Relaxed structures from a DFT study of AlMe2Cl adsorbed on GaN(0001), with three Cl for every four top Ga atoms

They can include metastable forms and reference structures, such as a clean host or a free molecule. Learned potentials proposed many of the starting structures, and made any amorphous part.

A slab (AlC2Cl10Ga48H15N48), relaxed in r2SCAN+rVV10 with the first 57 atoms held:
124
Lattice="11.0056 0 0 -5.5028 9.5311 0 0 0 33" pbc="T T F"
H 1.829 0.009 5
H -0.906 1.589 5
H 1.829 3.167 5
H 7.332 3.187 5
H 4.597 4.766 5
H 7.332 6.345 5
H 1.829 6.364 5
H -0.906 7.943 5
H 1.829 9.522 5
N 7.339 0.003 6.02
N 4.586 1.589 5.954
N 10.085 1.589 6.02
N 1.836 3.18 6.02
N 7.339 3.174 6.02
N -0.917 4.766 5.954
N 4.582 4.766 6.02
N -3.667 6.357 6.02
N 1.836 6.351 6.02
N -0.921 7.943 6.02
N 4.586 7.943 5.954
N -3.667 9.528 6.02
Ga 3.708 0.068 6.603
Ga 0.917 1.589 6.639
Ga 6.341 1.589 6.603
Ga 3.708 3.109 6.603
Ga -1.795 3.245 6.603
Ga 0.838 4.766 6.603
Ga 6.42 4.766 6.639
Ga -1.795 6.286 6.603
Ga 3.708 6.422 6.603
Ga 0.917 7.943 6.639
Ga 6.341 7.943 6.603
Ga 3.708 9.463 6.603
N 3.668 0 8.56
N 9.171 0 8.56
N 0.917 1.589 8.56
N 6.42 1.589 8.56
N -1.834 3.177 8.56
N 3.668 3.177 8.56
N 0.917 4.766 8.56
N 6.42 4.766 8.56
N -1.834 6.354 8.56
N 3.668 6.354 8.56
N -4.586 7.943 8.56
N 0.917 7.943 8.56
Ga 1.834 0 9.198
Ga 7.337 0 9.198
Ga -0.917 1.589 9.198
Ga 4.586 1.589 9.198
Ga 1.834 3.177 9.198
Ga 7.337 3.177 9.198
Ga -0.917 4.766 9.198
Ga 4.586 4.766 9.198
Ga -3.668 6.354 9.198
Ga 1.834 6.354 9.198
Ga -0.917 7.943 9.198
Ga 4.586 7.943 9.198
N 7.344 0.019 11.13
N 1.842 3.156 11.132
N -0.921 4.759 11.127
N 4.583 4.763 11.148
N 1.841 6.357 11.124
N 7.315 6.355 11.133
N -0.918 7.95 11.133
N -0.913 1.593 11.151
N 4.587 1.58 11.155
N 7.339 3.185 11.151
N 4.582 7.942 11.154
N -3.662 9.528 11.16
Ga 0.925 4.753 11.718
Ga -1.852 6.352 11.725
Ga 0.93 7.959 11.73
Ga 3.675 0.001 11.818
Ga 9.172 0.004 11.808
Ga 0.916 1.582 11.81
Ga 6.42 1.599 11.814
Ga -1.835 3.178 11.808
Ga 3.675 3.169 11.809
Ga 6.413 4.766 11.815
Ga 3.669 6.351 11.803
Ga 6.411 7.943 11.812
N 0.93 4.747 13.638
N -1.86 6.348 13.646
N 0.939 7.966 13.65
N 9.167 0.015 13.744
N 3.671 3.158 13.745
N 0.927 1.572 13.76
N 6.429 1.611 13.752
N -1.81 3.213 13.777
N 6.404 4.779 13.751
N 3.628 6.349 13.768
N 6.405 7.946 13.768
N -1.804 9.494 13.819
Ga -0.881 4.821 14.266
Ga 1.773 6.353 14.265
Ga -0.871 7.863 14.258
Ga 7.341 0.02 14.391
Ga -0.917 1.592 14.448
Ga 1.837 3.18 14.361
Ga 7.34 3.203 14.438
Ga 4.571 4.758 14.434
Ga 7.328 6.351 14.403
Ga 4.555 7.951 14.438
Ga -3.662 9.518 14.379
Ga 4.62 1.608 14.491
Cl 0.027 6.335 16.061
C 4.468 1.528 16.482
Cl 1.56 3.5 16.485
Cl -3.209 6.431 16.501
Cl 1.481 9.233 16.499
H 4.492 0.436 16.575
Cl 9.996 1.588 16.578
H 3.534 2.086 16.619
Cl 7.376 3.228 16.58
Cl 4.515 4.72 16.577
Cl 4.473 7.856 16.568
Cl 1.76 0.022 16.686
H 5.325 1.999 16.953
Al 3.34 0.743 18.188
Cl -1.194 8.541 18.876
H 3.088 3.066 19.172
H 1.581 2.172 19.316
C 2.666 2.083 19.392
H 2.918 1.825 20.422

A slab (AlC2Cl10Ga48H15N48), relaxed in r2SCAN+rVV10 with the first 57 atoms held:
124
Lattice="11.0056 0 0 -5.5028 9.5311 0 0 0 33" pbc="T T F"
H 1.829 0.009 5
H -0.906 1.589 5
H 1.829 3.167 5
H 7.332 3.187 5
H 4.597 4.766 5
H 7.332 6.345 5
H 1.829 6.364 5
H -0.906 7.943 5
H 1.829 9.522 5
N 7.339 0.003 6.02
N 4.586 1.589 5.954
N 10.085 1.589 6.02
N 1.836 3.18 6.02
N 7.339 3.174 6.02
N -0.917 4.766 5.954
N 4.582 4.766 6.02
N -3.667 6.357 6.02
N 1.836 6.351 6.02
N -0.921 7.943 6.02
N 4.586 7.943 5.954
N -3.667 9.528 6.02
Ga 3.708 0.068 6.603
Ga 0.917 1.589 6.639
Ga 6.341 1.589 6.603
Ga 3.708 3.109 6.603
Ga -1.795 3.245 6.603
Ga 0.838 4.766 6.603
Ga 6.42 4.766 6.639
Ga -1.795 6.286 6.603
Ga 3.708 6.422 6.603
Ga 0.917 7.943 6.639
Ga 6.341 7.943 6.603
Ga 3.708 9.463 6.603
N 3.668 0 8.56
N 9.171 0 8.56
N 0.917 1.589 8.56
N 6.42 1.589 8.56
N -1.834 3.177 8.56
N 3.668 3.177 8.56
N 0.917 4.766 8.56
N 6.42 4.766 8.56
N -1.834 6.354 8.56
N 3.668 6.354 8.56
N -4.586 7.943 8.56
N 0.917 7.943 8.56
Ga 1.834 0 9.198
Ga 7.337 0 9.198
Ga -0.917 1.589 9.198
Ga 4.586 1.589 9.198
Ga 1.834 3.177 9.198
Ga 7.337 3.177 9.198
Ga -0.917 4.766 9.198
Ga 4.586 4.766 9.198
Ga -3.668 6.354 9.198
Ga 1.834 6.354 9.198
Ga -0.917 7.943 9.198
Ga 4.586 7.943 9.198
N 1.844 0.001 11.144
N 7.311 0.018 11.13
N 4.575 1.579 11.143
N 10.085 1.581 11.147
N 1.828 3.184 11.143
N 4.593 4.732 11.146
N -0.904 4.76 11.146
N 1.862 6.367 11.127
N 7.306 6.367 11.147
N -0.918 7.912 11.127
N 4.582 7.958 11.143
N 7.363 3.197 11.151
Ga 9.137 0.001 11.783
Ga 0.919 1.588 11.779
Ga 6.407 1.624 11.777
Ga -1.805 3.178 11.823
Ga 3.654 3.151 11.818
Ga 0.936 4.794 11.78
Ga 6.42 4.767 11.814
Ga -1.861 6.329 11.772
Ga 3.706 6.344 11.77
Ga 0.919 7.941 11.752
Ga -4.602 7.969 11.819
Ga -1.817 9.501 11.781
N 9.064 0.015 13.729
N 0.92 1.589 13.705
N 6.384 1.673 13.711
N 0.984 4.851 13.726
N -1.894 6.29 13.699
N 3.758 6.335 13.696
N 0.921 7.938 13.678
N -1.79 9.429 13.725
N 3.628 3.108 13.783
N -1.757 3.18 13.805
N 6.423 4.768 13.767
N 6.377 8.014 13.789
Ga 7.224 0.036 14.34
Ga 1.931 6.431 14.337
Ga -0.891 7.823 14.333
Ga 1.871 0.044 14.398
Ga 10.114 1.532 14.395
Ga 1.781 3.186 14.393
Ga 7.372 3.202 14.388
Ga 4.585 4.715 14.402
Ga -0.828 4.803 14.442
Ga 7.293 6.384 14.405
Ga 4.518 7.999 14.446
Ga 4.555 1.502 14.458
Cl -0.533 6.587 16.249
Cl 6.05 0.313 16.264
Cl 10.487 0.299 16.29
Cl 2.806 0.979 16.281
Cl 0.553 3.486 16.298
Cl 2.833 7.325 16.259
Cl 7.843 3.238 16.544
Cl 4.424 4.304 16.522
Cl 7.071 6.751 16.532
H 8.166 0.518 18.616
H 9.351 1.746 19.076
Cl 4.974 1.968 19.099
H 6.391 5.187 19.129
Al 6.973 2.708 19.193
C 8.358 1.348 19.3
H -2.876 4.992 19.371
C 7.15 4.587 19.636
H 8.4 0.924 20.308
H 7.015 4.741 20.711

A slab (AlC2Cl10Ga48H15N48), relaxed in r2SCAN+rVV10 with the first 57 atoms held:
124
Lattice="11.0056 0 0 -5.5028 9.5311 0 0 0 33" pbc="T T F"
H 1.829 0.009 5
H -0.906 1.589 5
H 1.829 3.167 5
H 7.332 3.187 5
H 4.597 4.766 5
H 7.332 6.345 5
H 1.829 6.364 5
H -0.906 7.943 5
H 1.829 9.522 5
N 7.339 0.003 6.02
N 4.586 1.589 5.954
N 10.085 1.589 6.02
N 1.836 3.18 6.02
N 7.339 3.174 6.02
N -0.917 4.766 5.954
N 4.582 4.766 6.02
N -3.667 6.357 6.02
N 1.836 6.351 6.02
N -0.921 7.943 6.02
N 4.586 7.943 5.954
N -3.667 9.528 6.02
Ga 3.708 0.068 6.603
Ga 0.917 1.589 6.639
Ga 6.341 1.589 6.603
Ga 3.708 3.109 6.603
Ga -1.795 3.245 6.603
Ga 0.838 4.766 6.603
Ga 6.42 4.766 6.639
Ga -1.795 6.286 6.603
Ga 3.708 6.422 6.603
Ga 0.917 7.943 6.639
Ga 6.341 7.943 6.603
Ga 3.708 9.463 6.603
N 3.668 0 8.56
N 9.171 0 8.56
N 0.917 1.589 8.56
N 6.42 1.589 8.56
N -1.834 3.177 8.56
N 3.668 3.177 8.56
N 0.917 4.766 8.56
N 6.42 4.766 8.56
N -1.834 6.354 8.56
N 3.668 6.354 8.56
N -4.586 7.943 8.56
N 0.917 7.943 8.56
Ga 1.834 0 9.198
Ga 7.337 0 9.198
Ga -0.917 1.589 9.198
Ga 4.586 1.589 9.198
Ga 1.834 3.177 9.198
Ga 7.337 3.177 9.198
Ga -0.917 4.766 9.198
Ga 4.586 4.766 9.198
Ga -3.668 6.354 9.198
Ga 1.834 6.354 9.198
Ga -0.917 7.943 9.198
Ga 4.586 7.943 9.198
N 1.839 0.038 11.15
N 7.349 0.001 11.141
N 4.614 1.567 11.149
N 10.088 1.58 11.145
N 1.823 3.184 11.141
N 7.33 3.187 11.142
N 4.563 4.748 11.126
N 7.337 6.34 11.146
N 1.827 6.388 11.127
N -0.947 7.928 11.146
N 4.614 7.931 11.129
N -0.911 4.772 11.152
Ga 3.666 6.355 11.745
Ga 0.904 1.616 11.828
Ga 6.45 1.587 11.815
Ga 3.662 3.139 11.766
Ga 9.17 3.178 11.771
Ga 0.933 4.796 11.774
Ga 6.385 4.764 11.778
Ga -1.846 6.339 11.841
Ga -4.549 7.956 11.767
Ga 0.882 7.969 11.783
Ga -1.829 9.526 11.822
Ga 3.686 9.502 11.775
N 3.645 3.094 13.692
N 9.166 3.171 13.698
N 6.305 4.747 13.72
N 0.959 4.862 13.718
N 3.665 6.355 13.675
N -4.5 7.966 13.695
N 0.85 8.008 13.702
N 3.735 9.445 13.721
N 6.506 1.585 13.787
N 0.879 1.665 13.807
N -1.878 6.294 13.825
N -1.827 9.527 13.769
Ga 4.466 4.727 14.332
Ga 1.851 6.475 14.323
Ga 4.676 7.865 14.328
Ga 1.844 0.055 14.395
Ga 4.633 1.561 14.389
Ga 10.028 1.58 14.393
Ga 7.355 3.228 14.399
Ga 1.829 3.274 14.435
Ga -0.885 4.714 14.374
Ga 7.254 6.291 14.414
Ga 1.918 9.493 14.421
Ga -0.954 7.929 14.524
Cl 3.194 4.416 16.24
Cl 5.543 6.95 16.247
Cl 8.829 1.262 16.302
Cl -0.044 3.877 16.31
Cl 7.672 4.439 16.303
Cl 2.181 7.689 16.263
Cl 1.703 0.4 16.543
Cl 5.078 1.609 16.524
C -1.101 7.684 16.479
H -0.621 6.738 16.745
H -2.166 7.661 16.727
H -0.616 8.528 16.972
H 3.776 0.407 19.152
Cl -3.117 6.565 19.178
Al -1.202 7.448 19.162
H 5.519 0.144 19.329
Cl 0.416 6.104 19.292
C -0.97 9.304 19.618
H -1.056 9.429 20.701
